Relaxed structures from a DFT study of the etch step (*N)2(*NH)SiF + HF(g) + HF(g) → (*N)2SiF2···*NH2 + HF(g) (HF adding across the Si-N back bond (to *NH), with a second HF as the proton's relay) on β-Si3N4(0001) with 6.0 NH2 and 6.0 NH per nm²

They can include metastable forms and reference structures, such as a clean host or a free molecule. Learned potentials proposed many of the starting structures, and made any amorphous part.

A slab (F3H45N68Si45), relaxed in r2SCAN+rVV10 with the first 60 atoms held:
161
Lattice="13.1581 0 0 -6.5791 11.3953 0 0 0 25" pbc="T T F"
H 10.907 0.976 6
H 6.859 1.361 6
H 1.971 1.461 6
H 4.328 4.775 6
H 0.28 5.159 6
H 8.55 5.26 6
H -2.251 8.573 6
H 6.859 8.958 6
H 1.971 9.058 6
H 4.546 1.866 6.36
H -0.657 2.727 6.36
H 9.269 3.005 6.359
H -2.033 5.664 6.36
H 5.922 6.525 6.36
H 2.689 6.803 6.359
H 4.546 9.463 6.36
H -0.657 10.323 6.36
H -3.89 10.602 6.359
N 8.772 0 7.197
Si 10.487 0.212 7.197
Si 7.731 1.379 7.197
Si 1.52 2.207 7.197
N -0.203 2.392 7.197
N 4.609 2.426 7.197
N 8.752 2.779 7.197
N 2.193 3.798 7.197
Si 3.908 4.011 7.197
Si 1.152 5.177 7.197
Si 8.099 6.006 7.197
N -1.97 6.225 7.197
N 6.376 6.191 7.197
N 2.173 6.577 7.197
N -4.386 7.597 7.197
Si -2.672 7.809 7.197
Si 7.731 8.975 7.197
Si 1.52 9.804 7.197
N -0.203 9.989 7.197
N 4.609 10.023 7.197
N -4.406 10.375 7.197
N 4.386 0 8.649
N 10.985 1.02 8.649
N 1.97 1.372 8.649
N 6.783 1.406 8.649
Si 5.059 1.591 8.649
Si -1.152 2.42 8.649
Si 9.251 3.586 8.649
N -2.193 3.799 8.649
N 4.406 4.818 8.649
N 0.203 5.205 8.649
N 8.549 5.171 8.649
Si -1.52 5.389 8.649
Si 5.427 6.218 8.649
Si 2.672 7.384 8.649
N 4.386 7.597 8.649
N -2.173 8.617 8.649
N 1.97 8.969 8.649
N 6.782 9.003 8.649
Si 5.059 9.188 8.649
Si -1.152 10.017 8.649
Si -3.908 11.183 8.649
N 8.77 0.002 10.129
Si 10.489 0.199 10.098
Si 7.737 1.393 10.104
Si 1.509 2.216 10.084
N -0.218 2.385 10.1
N 4.617 2.412 10.097
N 8.762 2.792 10.099
N 2.191 3.802 10.119
Si 3.913 4 10.101
Si 1.157 5.193 10.107
Si 8.085 6.006 10.104
N -1.957 6.21 10.097
N 6.359 6.185 10.093
N 2.177 6.595 10.093
N -4.385 7.596 10.122
Si -2.665 7.794 10.102
Si 7.74 8.984 10.101
Si 1.503 9.806 10.102
N -0.222 9.991 10.097
N 4.618 10.013 10.094
N -4.401 10.391 10.097
N 1.967 1.389 11.535
Si 2.669 7.408 11.55
N 6.796 9.009 11.55
Si 5.082 9.177 11.549
N 10.98 1.004 11.561
N 6.797 1.416 11.561
Si 5.075 1.585 11.558
Si -1.165 2.405 11.559
Si 9.251 3.613 11.556
N -2.184 3.797 11.646
N 4.4 4.8 11.555
N 0.223 5.213 11.566
N 8.535 5.182 11.558
Si -1.495 5.387 11.562
Si 5.412 6.202 11.553
N 4.386 7.597 11.636
N -2.174 8.599 11.556
N 1.954 8.982 11.556
Si -1.17 10.002 11.559
Si -3.919 11.194 11.562
N 4.38 0 11.659
Si 1.533 2.256 12.943
N 4.557 2.463 12.933
N 8.751 2.734 12.935
N 6.412 6.203 12.93
N -2.019 6.251 12.939
N 2.171 6.546 12.929
N -0.161 10.011 12.937
N 4.569 10.043 12.93
N -4.451 10.35 12.947
Si 10.462 0.2 12.996
Si 7.726 1.374 13.027
N -0.158 2.368 12.96
Si 3.893 4.038 13.029
Si 8.105 6.013 13.028
Si -2.689 7.823 13.022
Si 7.712 8.96 13.025
Si 1.531 9.798 13.025
Si 1.145 5.194 13.052
N 8.764 0.001 13.187
N 2.183 3.808 13.161
N 8.768 7.602 13.165
H -2.373 5.606 13.644
H 2.896 6.545 13.644
H 6.062 6.856 13.63
H 4.205 9.407 13.638
H -0.526 10.646 13.643
H 4.339 1.844 13.705
H -0.578 2.934 13.695
H 9.369 2.927 13.717
H -3.752 10.376 13.686
F 2.034 1.421 14.256
N 6.741 1.33 14.448
N 4.31 4.915 14.442
N -2.25 8.719 14.432
N 6.713 8.841 14.428
N 2.085 8.98 14.44
N 10.984 0.957 14.518
N 8.611 5.226 14.459
N 0.302 5.297 14.534
H 6.173 2.141 14.647
H 5.273 5.13 14.645
H -0.457 5.965 14.554
H 1.76 8.037 14.605
H -1.267 8.872 14.607
H 11.953 0.732 14.742
H 8.325 4.299 14.72
H 6.16 9.651 14.665
H 10.985 2.33 14.784
F 11.048 3.359 14.989
H 0.011 4.467 15.031
H 1.056 0.564 15.2
H 8.903 5.775 15.249
H 7.233 8.548 15.246
H 10.422 0.551 15.262
H 7.223 1.022 15.281
H 3.765 4.722 15.27
H -2.73 8.44 15.276
H 2.041 9.528 15.288
F 0.401 0.221 15.788

A slab (F3H45N68Si45), relaxed in r2SCAN+rVV10 with the first 60 atoms held:
161
Lattice="13.1581 0 0 -6.5791 11.3953 0 0 0 25" pbc="T T F"
H 10.907 0.976 6
H 6.859 1.361 6
H 1.971 1.461 6
H 4.328 4.775 6
H 0.28 5.159 6
H 8.55 5.26 6
H -2.251 8.573 6
H 6.859 8.958 6
H 1.971 9.058 6
H 4.546 1.866 6.36
H -0.657 2.727 6.36
H 9.269 3.005 6.359
H -2.033 5.664 6.36
H 5.922 6.525 6.36
H 2.689 6.803 6.359
H 4.546 9.463 6.36
H -0.657 10.323 6.36
H -3.89 10.602 6.359
N 8.772 0 7.197
Si 10.487 0.212 7.197
Si 7.731 1.379 7.197
Si 1.52 2.207 7.197
N -0.203 2.392 7.197
N 4.609 2.426 7.197
N 8.752 2.779 7.197
N 2.193 3.798 7.197
Si 3.908 4.011 7.197
Si 1.152 5.177 7.197
Si 8.099 6.006 7.197
N -1.97 6.225 7.197
N 6.376 6.191 7.197
N 2.173 6.577 7.197
N -4.386 7.597 7.197
Si -2.672 7.809 7.197
Si 7.731 8.975 7.197
Si 1.52 9.804 7.197
N -0.203 9.989 7.197
N 4.609 10.023 7.197
N -4.406 10.375 7.197
N 4.386 0 8.649
N 10.985 1.02 8.649
N 1.97 1.372 8.649
N 6.783 1.406 8.649
Si 5.059 1.591 8.649
Si -1.152 2.42 8.649
Si 9.251 3.586 8.649
N -2.193 3.799 8.649
N 4.406 4.818 8.649
N 0.203 5.205 8.649
N 8.549 5.171 8.649
Si -1.52 5.389 8.649
Si 5.427 6.218 8.649
Si 2.672 7.384 8.649
N 4.386 7.597 8.649
N -2.173 8.617 8.649
N 1.97 8.969 8.649
N 6.782 9.003 8.649
Si 5.059 9.188 8.649
Si -1.152 10.017 8.649
Si -3.908 11.183 8.649
Si 10.485 0.201 10.094
Si 7.732 1.385 10.099
Si 1.512 2.218 10.083
N -0.214 2.386 10.096
N 4.612 2.414 10.095
N 8.761 2.784 10.096
N 2.195 3.804 10.12
Si 3.916 4.004 10.103
Si 1.159 5.194 10.107
Si 8.089 6.004 10.108
N -1.96 6.215 10.096
N 6.361 6.186 10.101
N 2.184 6.594 10.097
N 8.77 7.596 10.119
Si -2.669 7.798 10.101
Si 7.736 8.983 10.102
Si 1.502 9.804 10.101
N -0.223 9.984 10.097
N 4.618 10.015 10.097
N -4.404 10.39 10.096
N 2.19 11.393 10.123
N 10.964 1.023 11.547
N 1.967 1.389 11.533
N 6.776 1.371 11.539
Si 5.066 1.576 11.549
Si -1.165 2.411 11.55
Si 9.254 3.595 11.555
N -2.181 3.799 11.622
N 4.407 4.807 11.56
N 0.224 5.212 11.565
N 8.552 5.18 11.563
Si -1.496 5.385 11.552
Si 5.424 6.209 11.572
Si 2.677 7.409 11.555
N -2.181 8.6 11.556
N 1.957 8.98 11.555
N 6.793 9.017 11.553
Si 5.079 9.2 11.565
Si -1.172 10 11.559
Si -3.924 11.193 11.561
N 4.395 7.608 11.661
N -2.207 11.389 11.658
Si 1.528 2.256 12.939
N 4.553 2.461 12.925
N 8.735 2.716 12.916
N -2.023 6.252 12.926
N 2.176 6.55 12.937
N -0.167 9.998 12.943
N 4.577 10.093 12.945
Si 10.439 0.248 12.992
Si 7.707 1.372 13.004
N -0.161 2.369 12.952
Si 3.888 4.034 13.023
Si 1.148 5.198 13.048
Si 8.124 6.012 13.027
N 6.424 6.209 12.965
Si -2.688 7.824 13.024
Si 7.715 8.966 13.022
Si 1.529 9.798 13.02
N -4.454 10.359 12.952
N 2.178 3.807 13.146
N -4.389 7.61 13.139
N 8.748 0.003 13.167
H 2.915 6.521 13.637
H 6.099 6.927 13.616
H 4.198 9.46 13.649
H -0.524 10.646 13.642
H 4.349 1.844 13.702
H -0.591 2.913 13.698
H 8.704 3.327 13.735
H -2.056 5.655 13.743
H -3.757 10.39 13.692
F 2.019 1.425 14.259
N 6.731 1.351 14.433
N 4.291 4.913 14.439
N 8.492 5.094 14.448
N -2.249 8.693 14.446
N 6.721 8.837 14.43
N 2.103 8.995 14.436
N 10.92 1.088 14.495
N 0.331 5.331 14.547
H 6.181 2.177 14.622
H 5.247 5.171 14.622
H 1.818 8.04 14.6
H -1.272 8.883 14.614
H 10.922 2.429 14.659
H -0.214 6.177 14.653
H 6.163 9.646 14.661
H 11.863 0.831 14.789
H 9.429 4.938 14.797
F 11.073 3.495 14.888
H -0.194 4.563 14.943
H 0.987 0.588 15.166
H 10.297 0.759 15.228
H 7.846 5.201 15.216
H 7.255 8.562 15.245
H 7.239 1.077 15.263
H 3.756 4.716 15.271
H -2.724 8.402 15.288
H 2.054 9.541 15.285
F 0.317 0.251 15.74

A slab (F3H45N68Si45), relaxed in r2SCAN+rVV10 with the first 60 atoms held:
161
Lattice="13.1581 0 0 -6.5791 11.3953 0 0 0 25" pbc="T T F"
H 10.907 0.976 6
H 6.859 1.361 6
H 1.971 1.461 6
H 4.328 4.775 6
H 0.28 5.159 6
H 8.55 5.26 6
H -2.251 8.573 6
H 6.859 8.958 6
H 1.971 9.058 6
H 4.546 1.866 6.36
H -0.657 2.727 6.36
H 9.269 3.005 6.359
H -2.033 5.664 6.36
H 5.922 6.525 6.36
H 2.689 6.803 6.359
H 4.546 9.463 6.36
H -0.657 10.323 6.36
H -3.89 10.602 6.359
N 8.772 0 7.197
Si 10.487 0.212 7.197
Si 7.731 1.379 7.197
Si 1.52 2.207 7.197
N -0.203 2.392 7.197
N 4.609 2.426 7.197
N 8.752 2.779 7.197
N 2.193 3.798 7.197
Si 3.908 4.011 7.197
Si 1.152 5.177 7.197
Si 8.099 6.006 7.197
N -1.97 6.225 7.197
N 6.376 6.191 7.197
N 2.173 6.577 7.197
N -4.386 7.597 7.197
Si -2.672 7.809 7.197
Si 7.731 8.975 7.197
Si 1.52 9.804 7.197
N -0.203 9.989 7.197
N 4.609 10.023 7.197
N -4.406 10.375 7.197
N 4.386 0 8.649
N 10.985 1.02 8.649
N 1.97 1.372 8.649
N 6.783 1.406 8.649
Si 5.059 1.591 8.649
Si -1.152 2.42 8.649
Si 9.251 3.586 8.649
N -2.193 3.799 8.649
N 4.406 4.818 8.649
N 0.203 5.205 8.649
N 8.549 5.171 8.649
Si -1.52 5.389 8.649
Si 5.427 6.218 8.649
Si 2.672 7.384 8.649
N 4.386 7.597 8.649
N -2.173 8.617 8.649
N 1.97 8.969 8.649
N 6.782 9.003 8.649
Si 5.059 9.188 8.649
Si -1.152 10.017 8.649
Si -3.908 11.183 8.649
N 8.772 0.001 10.128
Si 10.493 0.2 10.103
Si 7.74 1.391 10.102
Si 1.507 2.217 10.081
N -0.219 2.389 10.1
N 4.615 2.414 10.096
N 8.763 2.793 10.097
N 2.192 3.803 10.123
Si 3.914 4.002 10.102
Si 1.158 5.195 10.103
Si 8.085 6.005 10.103
N -1.96 6.21 10.097
N 6.359 6.188 10.096
N 2.18 6.593 10.096
N 8.772 7.595 10.126
Si -2.666 7.796 10.102
Si 7.736 8.983 10.103
Si 1.506 9.806 10.102
N -0.22 9.99 10.095
N 4.617 10.01 10.095
N -4.401 10.389 10.095
N 1.973 1.386 11.527
N 10.987 1.001 11.559
N 6.793 1.417 11.554
Si 5.075 1.585 11.553
Si -1.163 2.399 11.565
Si 9.25 3.603 11.56
N 4.407 4.803 11.557
N 0.218 5.215 11.558
N 8.537 5.177 11.556
Si -1.501 5.388 11.563
Si 5.416 6.208 11.559
Si 2.665 7.404 11.559
N -2.176 8.605 11.553
N 1.952 8.977 11.556
N 6.793 9.012 11.554
Si 5.074 9.185 11.559
Si -1.165 10.003 11.556
Si -3.913 11.191 11.555
N 4.384 0 11.654
N -2.184 3.794 11.664
N 4.385 7.598 11.651
Si 1.546 2.256 12.929
N 4.558 2.461 12.93
N 8.748 2.728 12.939
N 6.422 6.21 12.941
N -2.013 6.264 12.936
N 2.16 6.535 12.941
N -0.16 10.009 12.937
N 4.566 10.056 12.939
N -4.439 10.349 12.944
Si 10.47 0.227 13.026
Si 7.722 1.364 13.017
N -0.143 2.379 12.959
Si 3.901 4.037 13.026
Si 1.132 5.177 13.035
Si 8.119 6.012 13.021
Si -2.686 7.833 13.022
Si 7.714 8.967 13.025
Si 1.535 9.803 13.023
N 8.764 -0.001 13.178
N 2.193 3.808 13.164
N -4.39 7.606 13.175
H 9.501 2.681 13.624
H -0.476 3.068 13.636
H -2.413 5.633 13.63
H 2.899 6.516 13.642
H 6.083 6.887 13.625
H 4.184 9.422 13.639
H -0.519 10.656 13.636
H 4.355 1.842 13.704
H -3.725 10.359 13.67
F 2.059 1.403 14.235
N 10.882 1.139 14.432
N 6.727 1.313 14.436
N 4.321 4.916 14.442
N 0.154 5.068 14.432
N 8.689 5.188 14.427
N -2.251 8.733 14.431
N 6.716 8.877 14.433
N 2.093 8.981 14.434
H 11.857 1.301 14.631
H 6.18 2.136 14.643
H 8.388 4.236 14.573
H 5.289 5.142 14.611
H -0.537 5.769 14.645
H 1.764 8.042 14.605
H -1.267 8.897 14.592
H 6.099 9.658 14.606
H 1.141 0.574 15.187
H 0.491 4.574 15.244
H 10.397 0.847 15.269
H 7.224 1.009 15.262
H 3.832 4.653 15.285
H 8.649 5.725 15.281
H -2.711 8.425 15.277
H 7.232 8.653 15.274
H 2.087 9.533 15.28
F 0.572 0.385 15.929
H 0.446 1.933 16.487
F 0.401 2.858 16.652
